Relaxed structures from a DFT study of an O vacancy near the interface of amorphous HfO2 on amorphous In2O3

They can include metastable forms and reference structures, such as a clean host or a free molecule. Learned potentials proposed many of the starting structures, and made any amorphous part.

A reaction's end (HHf40In52O157, charge +1), relaxed in r2SCAN:
250
Lattice="11 0 0 0 11 0 0 0 26.2338" pbc="T T T"
O 9.551 7.129 0.235
Hf 7.695 8.119 0.2
Hf 5.77 5.367 0.342
O 5.817 9.39 0.295
O 0.025 4.592 0.411
In 1.896 5.648 0.434
O 4.031 6.323 0.455
In 9.816 0.227 0.616
O 1.039 0.846 0.555
O 7.708 0.885 0.728
O 2.73 3.656 0.999
O 2.738 9.675 1.062
In 4.162 8.205 1.268
In 5.716 0.295 1.396
In 0.759 2.925 1.426
O 3.764 1.233 1.585
O 6.697 6.982 1.579
O 8.69 9.338 1.608
In 10.807 8.242 1.748
O 9.869 2.025 1.839
O 1.648 7.183 1.981
In 7.881 2.9 2.053
O 5.611 4.54 2.154
In 2.1 0.127 2.429
O 6.084 1.98 2.628
In 4.176 3.031 2.685
O 0.217 10.086 2.904
O 1.015 4.71 2.963
O 8.259 4.703 3.183
O 1.337 1.916 3.3
O 4.365 7.409 3.278
In 7.594 9.269 3.318
O 5.692 10.175 3.277
In 6.446 5.987 3.453
In 10.191 5.365 3.691
In 2.433 6.294 3.69
In 10.229 1.44 3.833
O 10.243 7.545 3.798
O 8.219 1.958 4.067
O 3.455 4.436 4.221
O 7.201 7.64 4.437
O 2.663 10.395 4.466
In 6.355 0.924 4.556
O 4.314 1.97 4.607
O 10.376 3.384 4.762
In 1.513 3.508 4.76
In 4.294 8.955 4.76
In 0.723 9.217 4.776
O 8.029 10.422 4.987
O 2.306 7.854 5.168
In 8.25 3.643 5.415
O 6.384 5.063 5.409
O 10.834 0.283 5.468
O 1.214 5.472 5.624
In 8.91 7.596 5.636
O 9.23 5.571 5.7
In 4.808 3.704 5.794
H 0.524 0.916 5.853
In 3.237 0.803 5.995
O 6.632 2.43 6.159
O 5.15 10.695 6.15
O 1.491 2.03 6.393
O 10.413 8.848 6.499
O 4.647 7.897 6.594
In 9.123 10.604 6.709
In 2.639 6.626 6.939
In 10.687 5.01 7.087
In 6.019 6.323 7.164
O 7.581 7.881 7.225
O 9.421 3.162 7.342
O 4.21 5.149 7.297
O 4.111 2.31 7.373
In 5.976 1.355 7.796
In 5.793 9.309 7.835
In 0.154 2.066 8.091
O 1.611 4.878 8.121
O 7.485 10.818 8.087
O 10.368 0.126 8.35
O 1.697 7.571 8.524
In 3.11 3.596 8.646
O 7.258 5.173 8.623
O 10.084 6.364 8.576
In 0.28 9.054 8.622
O 4.715 10.931 8.945
O 5.918 7.643 9.137
In 8.211 7.16 9.152
In 8.604 3.478 9.325
O 1.742 2.049 9.506
O 6.551 2.429 9.534
O 10.669 3.84 9.565
In 2.747 0.205 9.723
O 9.49 8.877 9.7
In 0.828 5.924 9.771
In 8.624 10.801 10.023
In 6.036 4.532 10.223
O 4.069 4.105 10.346
O 1.363 9.844 10.365
O 9.256 1.765 10.597
In 5.653 0.841 10.791
O 6.657 9.998 10.857
In 0.424 2.826 11.208
O 7.887 7.311 11.242
In 5.628 8.001 11.188
O 7.898 4.301 11.263
O 3.514 7.379 11.265
O 3.706 0.891 11.439
O 0.398 7.113 11.435
O 1.612 4.746 11.499
O 5.725 5.895 11.793
In 9.659 8.262 11.854
In 1.946 8.552 11.923
In 3.637 5.41 12.049
O 8.996 10.279 12.101
In 8.288 2.604 12.417
O 6.707 1.252 12.49
O 1.1 1.656 12.833
O 10.226 3.686 12.8
In 7.65 5.862 12.805
In 3.169 2.135 12.999
In 0.205 5.528 13.02
O 4.426 3.705 13.168
O 5.806 8.667 13.202
In 7.095 10.291 13.179
O 0.194 9.011 13.311
O 9.479 6.782 13.459
O 3.115 9.056 13.572
In 10.216 10.812 13.686
O 9.28 1.63 14.019
O 7.214 3.557 14.151
O 3.97 6.103 14.188
O 1.503 4.088 14.261
O 3.674 1.003 14.632
Hf 0.164 2.663 14.6
O 6.677 6.068 14.629
O 8.799 9.381 14.677
Hf 5.387 4.351 14.845
O 0.79 6.515 14.783
Hf 4.529 8.121 14.761
In 2.244 10.454 14.804
O 6.894 0.376 15.133
O 0.501 0.557 15.175
Hf 10.457 8.015 15.202
Hf 7.939 2.251 15.602
O 9.693 3.67 15.627
Hf 2.424 5.541 15.556
O 1.197 8.891 15.737
O 6.218 8.487 15.846
O 3.571 3.88 15.937
O 3.863 9.774 16.093
Hf 4.929 0.644 16.219
O 5.898 2.64 16.241
O 9.209 6.564 16.284
O 3.354 7.218 16.359
Hf 7.132 6.866 16.495
Hf 8.061 10.104 16.511
O 9.133 0.859 16.568
O 0.903 2.469 16.591
O 5.679 5.38 16.748
O 10.039 9.404 16.914
Hf 9.399 4.755 17.276
Hf 0.085 0.795 17.419
O 1.721 5.08 17.384
Hf 2.272 8.562 17.393
O 8.041 3.253 17.457
O 6.255 10.757 17.495
O 3.654 1.198 17.634
Hf 2.565 3.15 17.661
O 7.845 8.398 17.778
O 1.505 10.445 17.902
Hf 6.245 4 18.023
O 0.648 7.507 18.094
O 7.655 5.626 18.255
O 4.399 3.459 18.559
O 10.6 4.472 18.784
Hf 9.925 8.641 18.822
O 8.476 10.416 18.815
O 10.062 1.594 19.04
O 1.482 1.708 18.952
Hf 6.57 9.698 19.14
O 3.175 9.086 19.191
O 5.836 7.857 19.332
Hf 2.92 0.186 19.378
Hf 1.199 5.85 19.355
O 3.133 6.307 19.536
O 2.126 3.92 19.642
O 9.051 7.213 19.9
O 4.963 10.746 19.913
Hf 0.226 2.955 20.136
O 6.135 4.474 20.089
Hf 7.146 6.415 20.205
O 10.496 9.936 20.243
Hf 8.936 0.621 20.434
Hf 4.091 3.685 20.53
Hf 4.025 7.696 20.475
O 7.199 1.817 20.596
O 0.493 7.448 20.605
O 3.661 1.723 20.79
O 7.186 10.258 21.063
O 0.277 4.926 21.178
O 1.92 10.781 21.202
O 8.43 5.144 21.276
O 9.572 2.505 21.355
Hf 5.623 0.795 21.54
O 5.474 6.67 21.458
Hf 0.848 9.118 21.699
Hf 7.447 3.508 21.838
Hf 9.902 6.537 21.82
O 1.081 2.485 21.991
O 3.189 4.734 21.978
O 7.794 7.601 21.988
O 2.784 8.102 22
O 5.367 2.861 22.158
O 9.324 0.137 22.382
O 10.015 8.534 22.61
O 4.256 10.931 22.724
Hf 2.466 1.08 22.812
Hf 8.057 9.562 22.881
Hf 1.316 4.448 23.006
O 6.444 4.811 23.174
O 0.693 6.484 23.161
Hf 10.221 1.807 23.298
Hf 6.437 6.835 23.34
O 6.786 0.351 23.528
O 8.198 2.814 23.538
Hf 4.437 4.408 23.618
O 6.152 8.864 23.613
O 0.807 0.617 23.829
O 2.983 2.835 23.809
O 1.166 9.059 23.777
O 9.273 6.273 23.874
O 4.516 6.464 23.868
Hf 2.615 7.33 23.948
O 10.758 3.673 24.013
O 2.497 5.233 24.509
Hf 5.018 10.305 24.522
Hf 10.481 7.88 24.641
O 3.137 0.44 24.838
O 8.583 8.991 24.775
O 3.522 8.908 24.912
O 9.338 1.153 25.028
Hf 7.404 1.778 25.098
O 6.898 6.564 25.338
In 9.421 4.784 25.352
O 5.019 3.829 25.479
Hf 1.754 10.123 25.509
O 5.475 1.084 25.601
O 1.288 7.383 25.577
In 3.551 2.229 25.87
O 7.761 3.715 26.227
O 10.861 9.501 26.165

A reaction's end (HHf40In52O157, charge +1), relaxed in r2SCAN:
250
Lattice="11 0 0 0 11 0 0 0 26.2338" pbc="T T T"
O 7.752 3.691 0.018
Hf 7.69 8.099 0.209
O 9.538 7.136 0.253
O 5.791 9.372 0.316
O 10.959 4.573 0.446
Hf 5.758 5.358 0.36
O 1.017 0.844 0.548
In 1.854 5.633 0.501
O 4.012 6.301 0.48
In 9.77 0.206 0.635
O 7.685 0.895 0.746
O 2.687 3.64 0.996
O 2.725 9.731 1.046
In 4.067 8.201 1.247
In 5.707 0.271 1.418
In 0.717 2.867 1.359
O 3.78 1.255 1.597
O 6.729 6.951 1.604
O 8.681 9.361 1.609
In 10.797 8.287 1.817
O 9.869 1.955 1.913
O 1.69 7.295 1.987
In 7.893 2.836 2.081
O 5.602 4.506 2.157
In 2.104 0.159 2.422
O 6.095 1.938 2.692
In 4.194 3.004 2.74
O 1.022 4.858 2.883
O 0.208 10.161 3.059
O 8.205 4.641 3.209
O 1.354 1.964 3.262
O 4.359 7.412 3.271
In 7.587 9.191 3.312
O 5.704 10.146 3.29
In 6.402 5.964 3.467
In 10.127 5.344 3.592
In 2.41 6.416 3.734
O 10.069 7.464 3.68
In 10.291 1.39 3.942
O 8.26 1.94 4.14
O 3.505 4.495 4.193
O 2.768 10.439 4.386
O 7.153 7.606 4.483
In 6.387 0.911 4.595
In 1.541 3.646 4.569
O 4.306 1.965 4.71
O 10.427 3.423 4.721
In 4.373 8.957 4.739
O 8.04 10.378 4.94
In 0.852 9.503 4.969
O 2.331 7.972 5.224
In 8.273 3.647 5.415
O 6.387 5.063 5.431
O 1.299 5.547 5.611
In 8.949 7.555 5.599
O 10.815 0.466 5.743
O 9.263 5.533 5.711
In 4.798 3.725 5.836
In 3.277 0.634 6.106
O 6.651 2.464 6.203
O 5.268 10.701 6.152
O 1.729 2.416 6.301
O 10.445 8.831 6.442
O 4.701 7.927 6.585
In 9.084 10.517 6.684
H 2.511 2.696 6.815
In 2.692 6.675 6.96
In 10.766 5.021 7.078
In 6.062 6.349 7.163
O 7.649 7.915 7.213
O 4.241 5.195 7.341
O 9.616 3.143 7.397
O 4.061 2.398 7.461
In 0.178 1.683 7.598
In 5.979 1.387 7.813
In 5.851 9.322 7.846
O 1.623 4.914 8.144
O 7.495 10.835 8.085
O 10.197 6.588 8.403
O 10.288 10.981 8.406
O 7.337 5.173 8.61
O 1.803 7.611 8.565
In 0.24 8.942 8.614
In 3.066 3.66 8.816
O 4.758 10.943 8.908
In 8.274 7.148 9.14
O 5.97 7.629 9.112
O 1.52 2.096 9.284
In 8.681 3.481 9.328
In 2.677 0.255 9.463
O 6.605 2.429 9.533
In 0.825 5.978 9.783
O 9.484 8.857 9.752
O 10.51 4.277 9.866
In 8.652 10.812 10.011
In 6.088 4.542 10.211
O 1.387 9.87 10.285
O 4.144 4.076 10.424
O 9.318 1.8 10.588
In 5.604 0.826 10.769
O 6.649 9.996 10.834
In 0.346 2.84 11.103
O 3.607 1.043 11.209
O 7.911 7.286 11.233
In 5.663 7.996 11.174
O 7.878 4.283 11.293
O 3.554 7.403 11.254
O 0.434 7.157 11.445
O 1.687 4.755 11.493
O 5.745 5.904 11.785
In 9.662 8.273 11.872
In 1.981 8.61 11.851
In 3.667 5.44 12.073
O 8.985 10.305 12.089
In 8.277 2.596 12.42
O 6.679 1.249 12.45
O 1.074 1.704 12.764
O 10.225 3.696 12.826
In 7.675 5.848 12.803
In 3.144 2.146 12.913
In 0.238 5.525 12.984
O 4.409 3.703 13.191
O 5.806 8.676 13.193
In 7.089 10.301 13.166
O 0.199 9.041 13.298
O 9.501 6.784 13.455
O 3.113 9.081 13.535
In 10.208 10.822 13.682
O 9.262 1.627 14.014
O 7.199 3.522 14.155
O 3.983 6.12 14.197
O 1.507 4.106 14.266
O 3.684 1.006 14.556
Hf 0.16 2.686 14.562
O 6.709 6.033 14.63
Hf 4.515 8.143 14.747
O 8.786 9.382 14.655
Hf 5.386 4.335 14.847
O 0.801 6.527 14.766
In 2.234 10.466 14.772
O 6.885 0.377 15.118
O 0.508 0.588 15.148
Hf 10.454 8.01 15.183
Hf 7.935 2.247 15.61
O 9.682 3.656 15.636
Hf 2.424 5.552 15.556
O 1.185 8.913 15.727
O 6.21 8.475 15.83
O 3.566 3.887 15.95
O 3.853 9.793 16.063
Hf 4.909 0.654 16.189
O 5.89 2.639 16.248
O 9.207 6.559 16.285
O 3.34 7.242 16.353
Hf 7.125 6.856 16.487
Hf 8.046 10.092 16.494
O 9.13 0.842 16.563
O 0.898 2.488 16.588
O 5.668 5.38 16.75
O 10.011 9.37 16.896
Hf 9.391 4.751 17.277
Hf 0.082 0.823 17.409
O 1.717 5.097 17.386
Hf 2.248 8.575 17.387
O 8.03 3.251 17.467
O 6.235 10.756 17.473
O 3.629 1.195 17.609
Hf 2.556 3.161 17.656
O 7.818 8.397 17.779
O 1.476 10.454 17.907
Hf 6.234 4 18.026
O 0.64 7.518 18.106
O 7.644 5.627 18.258
O 4.393 3.44 18.569
O 10.593 4.474 18.787
Hf 9.9 8.644 18.814
O 8.462 10.417 18.811
O 10.055 1.593 19.044
O 1.476 1.717 18.954
Hf 6.553 9.71 19.129
O 3.167 9.095 19.185
Hf 2.906 0.193 19.374
Hf 1.191 5.854 19.36
O 5.823 7.871 19.352
O 2.118 3.927 19.647
O 3.123 6.313 19.551
O 9.041 7.214 19.905
O 4.954 10.767 19.906
Hf 0.216 2.958 20.141
O 6.122 4.477 20.095
Hf 7.132 6.42 20.207
O 10.473 9.927 20.253
Hf 8.931 0.613 20.437
Hf 4.079 3.684 20.535
Hf 4.008 7.708 20.486
O 7.194 1.814 20.606
O 0.486 7.442 20.623
O 3.639 1.722 20.808
O 7.175 10.254 21.066
O 0.264 4.92 21.187
O 1.906 10.773 21.204
O 8.416 5.143 21.281
O 9.565 2.498 21.365
Hf 5.616 0.793 21.545
O 5.456 6.673 21.465
Hf 0.828 9.113 21.711
Hf 7.436 3.507 21.844
Hf 9.891 6.533 21.826
O 1.068 2.478 22
O 3.176 4.731 21.985
O 7.78 7.597 21.999
O 2.767 8.103 22.019
O 5.36 2.858 22.162
O 9.314 0.131 22.392
O 10 8.523 22.625
O 4.25 10.919 22.73
Hf 2.466 1.079 22.807
Hf 8.048 9.555 22.889
Hf 1.308 4.442 23.016
O 6.429 4.81 23.18
O 0.678 6.472 23.171
Hf 10.213 1.797 23.303
Hf 6.415 6.833 23.344
O 6.776 0.352 23.537
O 8.194 2.823 23.553
Hf 4.421 4.409 23.625
O 6.145 8.862 23.632
O 0.804 0.602 23.835
O 2.979 2.83 23.811
O 1.138 9.04 23.804
O 9.26 6.26 23.887
O 4.496 6.464 23.88
O 10.759 3.654 24.034
Hf 2.59 7.314 23.968
O 2.485 5.219 24.522
Hf 5.004 10.298 24.537
Hf 10.464 7.857 24.669
O 3.134 0.45 24.841
O 8.58 8.994 24.791
O 3.494 8.903 24.933
O 9.326 1.148 25.044
Hf 7.389 1.775 25.104
In 9.387 4.752 25.34
O 6.876 6.56 25.347
O 5.02 3.824 25.483
Hf 1.728 10.149 25.492
O 5.469 1.07 25.618
O 1.263 7.333 25.596
In 3.558 2.239 25.877
O 10.866 9.495 26.221

A reaction's end (HHf40In52O157, charge +1), relaxed in r2SCAN:
250
Lattice="11 0 0 0 11 0 0 0 26.2338" pbc="T T T"
O 9.544 7.162 0.245
Hf 7.732 8.154 0.191
Hf 5.638 5.483 0.317
O 5.847 9.476 0.266
O 0.01 4.601 0.417
In 1.838 5.711 0.531
O 3.935 6.44 0.506
In 9.854 0.265 0.615
O 1.088 0.865 0.564
O 7.756 0.888 0.725
O 2.742 3.703 0.997
O 2.78 9.701 1.098
In 4.29 8.305 1.341
In 5.756 0.367 1.384
In 0.784 2.94 1.423
O 3.81 1.296 1.59
O 6.58 7.16 1.615
O 8.705 9.36 1.632
O 9.936 2.01 1.886
In 10.748 8.341 1.854
In 7.975 2.9 2.038
O 5.627 4.623 2.104
O 1.535 7.261 2.054
In 2.147 0.182 2.432
O 6.152 2.049 2.608
In 4.23 3.1 2.674
O 1.038 4.781 2.915
O 0.206 10.231 3.077
O 8.287 4.718 3.157
O 5.682 10.217 3.241
O 1.399 1.973 3.305
O 4.305 7.508 3.328
In 7.536 9.223 3.295
In 6.496 5.985 3.439
In 10.206 5.392 3.659
In 2.412 6.45 3.748
O 10.065 7.522 3.744
In 10.334 1.408 3.915
O 8.309 1.981 4.067
O 3.532 4.539 4.178
In 6.438 0.969 4.535
O 7.12 7.644 4.483
O 2.728 10.539 4.481
O 4.441 2.038 4.594
In 1.598 3.643 4.668
O 10.461 3.422 4.801
In 4.319 9.04 4.797
O 8.003 10.404 4.942
In 0.817 9.529 4.983
O 2.297 8.035 5.252
In 8.327 3.651 5.423
O 6.455 5.065 5.407
O 1.277 5.611 5.584
In 8.91 7.608 5.596
O 9.263 5.583 5.72
O 10.758 0.493 5.767
In 4.863 3.75 5.789
In 3.341 0.914 5.999
O 6.76 2.425 6.183
O 5.203 10.716 6.155
O 1.929 2.48 6.387
O 10.405 8.885 6.506
O 4.665 7.924 6.6
In 9.057 10.556 6.696
In 2.7 6.691 6.947
In 10.747 5.113 7.091
In 6.057 6.354 7.137
O 7.614 7.924 7.215
O 4.229 5.19 7.257
In 0.254 1.871 7.409
O 4.292 2.359 7.4
O 9.599 3.213 7.414
In 6.069 1.371 7.819
In 5.733 9.334 7.87
O 1.579 4.913 8.12
O 7.538 10.818 8.134
O 10.624 0.049 8.372
In 3.028 3.542 8.524
O 10.214 6.663 8.481
O 7.326 5.182 8.603
O 1.861 7.579 8.604
In 0.201 8.775 8.627
O 4.668 10.975 8.938
In 8.228 7.176 9.136
O 5.936 7.646 9.116
H 10.628 0.296 9.313
O 1.502 2.064 9.271
In 8.683 3.474 9.35
In 2.624 0.261 9.635
O 6.612 2.395 9.576
O 9.419 8.977 9.737
In 0.905 5.913 9.82
O 10.502 4.275 9.915
In 6.025 4.496 10.145
O 4.038 4.124 10.209
In 8.355 10.773 10.182
O 1.307 9.833 10.315
O 9.325 1.699 10.543
In 5.486 0.9 10.821
O 6.464 9.998 10.878
In 0.362 2.812 11.102
O 7.884 7.304 11.217
In 5.586 7.965 11.172
O 7.836 4.252 11.277
O 3.499 7.362 11.268
O 3.526 1.063 11.359
O 0.407 7.128 11.428
O 1.664 4.713 11.546
O 5.719 5.867 11.728
In 9.649 8.247 11.861
In 1.943 8.578 11.882
In 3.66 5.372 12.008
O 8.881 10.224 12.17
O 6.729 1.202 12.412
In 8.279 2.587 12.422
O 0.993 1.631 12.777
O 10.206 3.656 12.831
In 7.643 5.842 12.758
In 0.194 5.489 12.976
In 3.022 2.218 13.051
O 4.44 3.669 13.135
O 5.79 8.596 13.203
In 7.001 10.265 13.225
O 0.175 9.012 13.298
O 9.477 6.756 13.439
O 3.105 9.056 13.544
In 10.173 10.783 13.701
O 9.24 1.593 14.022
O 7.184 3.476 14.155
O 1.542 3.991 14.242
O 3.978 6.067 14.181
O 3.655 0.992 14.6
Hf 0.124 2.635 14.582
O 6.714 5.999 14.605
O 8.793 9.318 14.715
Hf 5.386 4.312 14.827
O 0.784 6.451 14.753
Hf 4.49 8.086 14.752
In 2.223 10.436 14.784
O 6.873 0.341 15.128
O 0.486 0.541 15.163
Hf 10.455 7.972 15.197
Hf 2.422 5.5 15.539
Hf 7.923 2.226 15.621
O 9.67 3.639 15.636
O 1.191 8.853 15.722
O 6.172 8.429 15.837
O 3.574 3.844 15.928
O 3.836 9.755 16.082
Hf 4.904 0.624 16.209
O 5.889 2.606 16.257
O 9.225 6.536 16.285
O 3.329 7.186 16.346
Hf 7.133 6.835 16.466
Hf 8.067 10.075 16.522
O 9.128 0.831 16.569
O 0.891 2.447 16.592
O 5.679 5.359 16.727
O 10.051 9.392 16.932
Hf 9.392 4.731 17.286
Hf 0.084 0.773 17.418
O 1.727 5.058 17.376
Hf 2.274 8.551 17.388
O 8.03 3.232 17.476
O 6.24 10.727 17.481
O 3.647 1.178 17.631
Hf 2.557 3.126 17.658
O 7.832 8.373 17.764
O 1.513 10.429 17.895
Hf 6.235 3.99 18.02
O 0.659 7.491 18.101
O 7.648 5.615 18.247
O 4.392 3.445 18.558
O 10.603 4.462 18.788
Hf 9.941 8.627 18.832
O 8.471 10.393 18.816
O 10.066 1.582 19.032
O 1.485 1.688 18.957
Hf 6.563 9.685 19.137
O 3.174 9.06 19.2
Hf 2.92 0.167 19.386
Hf 1.205 5.839 19.359
O 5.832 7.846 19.357
O 2.125 3.906 19.642
O 3.143 6.282 19.556
O 9.058 7.195 19.897
O 4.963 10.739 19.912
Hf 0.232 2.944 20.136
O 6.129 4.476 20.085
Hf 7.149 6.41 20.206
O 10.505 9.927 20.246
Hf 8.938 0.613 20.426
Hf 4.088 3.68 20.528
Hf 4.027 7.676 20.499
O 7.204 1.812 20.588
O 0.501 7.445 20.615
O 3.664 1.716 20.791
O 7.188 10.253 21.059
O 0.287 4.928 21.181
O 1.93 10.768 21.213
O 9.582 2.5 21.341
O 8.429 5.144 21.287
Hf 5.629 0.79 21.538
O 5.485 6.663 21.494
Hf 0.858 9.109 21.719
Hf 7.452 3.5 21.833
Hf 9.907 6.54 21.828
O 1.092 2.482 21.994
O 3.202 4.741 21.981
O 7.806 7.609 21.983
O 2.791 8.079 22.03
O 5.375 2.862 22.152
O 9.336 0.136 22.372
O 10.025 8.535 22.622
O 4.266 10.929 22.726
Hf 2.483 1.08 22.82
Hf 8.062 9.569 22.879
Hf 1.329 4.461 23.016
O 6.466 4.797 23.194
O 0.676 6.482 23.189
Hf 10.245 1.803 23.282
Hf 6.487 6.82 23.358
O 6.796 0.34 23.513
O 8.222 2.795 23.514
Hf 4.45 4.412 23.615
O 6.18 8.849 23.643
O 0.829 0.613 23.832
O 3.001 2.839 23.814
O 1.174 9.057 23.804
O 9.242 6.292 23.881
O 4.566 6.454 23.946
O 10.768 3.673 24.006
Hf 2.639 7.328 23.992
O 2.507 5.244 24.511
Hf 5.048 10.324 24.529
Hf 10.493 7.886 24.664
O 8.614 9.032 24.785
O 3.163 0.45 24.857
O 3.542 8.925 24.918
O 9.377 1.147 25.014
Hf 7.448 1.791 25.1
In 9.428 4.776 25.33
O 6.916 6.574 25.386
O 5.005 3.889 25.503
Hf 1.793 10.118 25.534
O 5.505 1.139 25.581
O 1.297 7.393 25.594
In 3.559 2.258 25.873
O 7.85 3.642 26.198
O 10.897 9.52 26.23

A reaction's end (HHf40In52O157, charge +1), relaxed in r2SCAN:
250
Lattice="11 0 0 0 11 0 0 0 26.2338" pbc="T T T"
O 10.885 9.506 0.001
Hf 7.719 8.135 0.201
Hf 5.68 5.432 0.343
O 9.541 7.144 0.251
O 5.838 9.443 0.292
O 0.012 4.587 0.431
In 1.855 5.684 0.503
O 3.968 6.393 0.507
In 9.845 0.248 0.629
O 1.077 0.849 0.578
O 7.74 0.894 0.751
O 2.738 3.678 1.008
O 2.769 9.682 1.109
In 4.258 8.266 1.332
In 5.745 0.336 1.406
In 0.777 2.928 1.446
O 3.8 1.267 1.603
O 6.619 7.093 1.627
O 8.691 9.345 1.643
In 10.752 8.294 1.844
O 9.93 1.986 1.909
O 1.554 7.219 2.043
In 7.952 2.85 2.065
O 5.613 4.576 2.136
In 2.136 0.157 2.447
O 6.123 2.007 2.662
In 4.202 3.061 2.705
O 1.034 4.739 2.94
O 0.213 10.171 3.048
O 8.274 4.663 3.184
O 1.401 1.948 3.321
O 4.301 7.487 3.329
In 7.542 9.183 3.317
O 5.68 10.176 3.262
In 6.495 5.944 3.459
In 10.198 5.346 3.675
In 2.406 6.397 3.747
O 10.069 7.477 3.743
In 10.33 1.388 3.933
O 8.292 1.916 4.095
O 3.508 4.505 4.201
O 7.147 7.596 4.494
O 2.704 10.511 4.502
In 6.392 0.919 4.569
O 4.362 1.999 4.638
In 1.575 3.596 4.716
O 10.435 3.389 4.785
In 4.298 9.02 4.804
In 0.799 9.474 4.955
O 7.978 10.363 4.969
O 2.288 7.989 5.236
In 8.31 3.603 5.428
O 6.429 5.034 5.424
O 1.246 5.571 5.595
In 8.927 7.541 5.625
O 10.815 0.424 5.722
O 9.256 5.518 5.735
In 4.838 3.712 5.81
In 3.257 0.871 6.071
O 5.171 10.702 6.149
O 6.715 2.407 6.181
O 1.83 2.469 6.468
O 10.417 8.824 6.467
O 4.659 7.918 6.609
In 9.078 10.521 6.681
In 2.655 6.678 6.959
In 10.739 5.016 7.118
In 6.031 6.331 7.149
O 4.203 5.177 7.247
O 7.61 7.881 7.218
O 4.248 2.326 7.431
O 9.598 3.125 7.414
In 0.213 1.69 7.536
H 2.308 10.926 7.545
In 6.041 1.342 7.819
In 5.788 9.31 7.859
O 1.598 4.967 8.139
O 7.481 10.779 8.086
O 10.289 -0.001 8.389
O 10.174 6.595 8.435
In 2.981 3.534 8.531
O 7.294 5.144 8.604
O 1.789 7.641 8.563
In 0.195 8.92 8.628
O 4.723 10.917 8.951
In 8.232 7.127 9.142
O 5.936 7.618 9.112
O 1.511 2.041 9.306
In 8.669 3.477 9.34
In 2.665 0.234 9.565
O 6.619 2.374 9.558
In 0.839 5.97 9.8
O 9.442 8.858 9.753
O 10.512 4.266 9.85
In 8.647 10.813 10.015
O 4.017 4.111 10.206
In 6.006 4.46 10.167
O 1.349 9.854 10.311
O 9.316 1.788 10.595
In 5.591 0.794 10.788
O 6.65 9.977 10.84
In 0.347 2.828 11.088
O 7.88 7.269 11.232
In 5.636 7.969 11.168
O 3.607 1.008 11.281
O 7.826 4.251 11.269
O 3.521 7.392 11.253
O 0.406 7.151 11.442
O 1.644 4.747 11.518
O 5.707 5.858 11.73
In 9.631 8.256 11.872
In 1.953 8.588 11.875
In 3.638 5.394 11.99
O 8.982 10.292 12.09
In 8.266 2.58 12.412
O 6.677 1.226 12.462
O 1.048 1.682 12.759
O 10.206 3.678 12.816
In 7.641 5.815 12.773
In 3.108 2.151 12.95
In 0.205 5.51 12.987
O 4.413 3.689 13.129
O 5.798 8.653 13.18
In 7.086 10.278 13.17
O 0.185 9.021 13.301
O 9.471 6.764 13.445
O 3.107 9.069 13.541
In 10.212 10.817 13.669
O 9.25 1.614 14.013
O 7.191 3.524 14.146
O 3.968 6.093 14.172
O 1.503 4.075 14.258
O 3.671 1.003 14.575
Hf 0.142 2.672 14.561
O 6.679 6.041 14.599
Hf 4.512 8.112 14.733
O 8.783 9.373 14.654
Hf 5.368 4.335 14.817
O 0.785 6.506 14.762
In 2.235 10.454 14.785
O 6.882 0.366 15.121
O 0.503 0.575 15.145
Hf 10.45 8.004 15.18
Hf 2.418 5.539 15.538
Hf 7.928 2.242 15.605
O 9.676 3.653 15.631
O 1.186 8.892 15.726
O 6.201 8.466 15.819
O 3.566 3.874 15.925
O 3.851 9.777 16.071
Hf 4.914 0.643 16.192
O 5.888 2.63 16.24
O 9.205 6.549 16.274
O 3.339 7.223 16.34
Hf 7.127 6.852 16.466
Hf 8.05 10.089 16.494
O 9.13 0.84 16.563
O 0.895 2.479 16.584
O 5.675 5.373 16.724
O 10.015 9.361 16.893
Hf 9.391 4.746 17.277
Hf 0.085 0.815 17.408
O 1.73 5.088 17.381
Hf 2.265 8.57 17.382
O 8.03 3.246 17.464
O 6.241 10.749 17.477
O 3.643 1.192 17.616
Hf 2.559 3.154 17.651
O 7.814 8.39 17.768
O 1.489 10.45 17.896
Hf 6.234 4.002 18.012
O 0.653 7.514 18.108
O 7.644 5.627 18.247
O 4.392 3.455 18.557
O 10.6 4.476 18.786
Hf 9.917 8.642 18.816
O 8.476 10.406 18.81
O 1.484 1.713 18.95
O 10.064 1.594 19.037
Hf 6.565 9.7 19.129
O 3.167 9.082 19.192
Hf 2.915 0.187 19.374
Hf 1.201 5.855 19.36
O 5.829 7.863 19.358
O 2.123 3.923 19.644
O 3.139 6.299 19.562
O 9.054 7.21 19.898
O 4.96 10.751 19.908
Hf 0.228 2.959 20.139
O 6.128 4.481 20.085
Hf 7.143 6.418 20.205
O 10.492 9.928 20.248
Hf 8.941 0.615 20.431
Hf 4.085 3.691 20.528
Hf 4.023 7.699 20.493
O 7.204 1.815 20.598
O 0.501 7.445 20.629
O 3.662 1.725 20.789
O 7.186 10.257 21.061
O 0.277 4.93 21.187
O 1.923 10.779 21.209
O 8.425 5.15 21.286
O 9.578 2.503 21.352
Hf 5.622 0.797 21.534
O 5.477 6.673 21.485
Hf 0.849 9.118 21.717
Hf 7.448 3.506 21.838
Hf 9.902 6.544 21.83
O 1.087 2.487 21.999
O 3.192 4.736 21.99
O 7.801 7.607 21.993
O 2.788 8.098 22.028
O 5.37 2.867 22.154
O 9.33 0.138 22.382
O 10.02 8.536 22.629
O 4.263 10.937 22.734
Hf 2.472 1.081 22.823
Hf 8.056 9.569 22.886
Hf 1.319 4.459 23.02
O 6.455 4.802 23.194
O 0.679 6.484 23.19
Hf 10.234 1.805 23.293
Hf 6.463 6.825 23.356
O 6.793 0.342 23.532
O 8.209 2.801 23.53
Hf 4.442 4.409 23.621
O 6.169 8.854 23.644
O 0.819 0.618 23.838
O 2.997 2.833 23.822
O 1.167 9.061 23.806
O 9.253 6.284 23.89
O 4.541 6.457 23.92
O 10.761 3.673 24.018
Hf 2.628 7.33 23.981
O 2.499 5.239 24.523
Hf 5.037 10.32 24.533
Hf 10.487 7.882 24.666
O 8.602 9.018 24.794
O 3.152 0.441 24.865
O 3.536 8.917 24.929
O 9.363 1.149 25.034
Hf 7.434 1.787 25.109
In 9.422 4.774 25.35
O 6.898 6.569 25.382
O 5.009 3.867 25.503
Hf 1.782 10.109 25.544
O 5.498 1.117 25.606
O 1.296 7.392 25.598
In 3.556 2.244 25.883
O 7.822 3.657 26.228
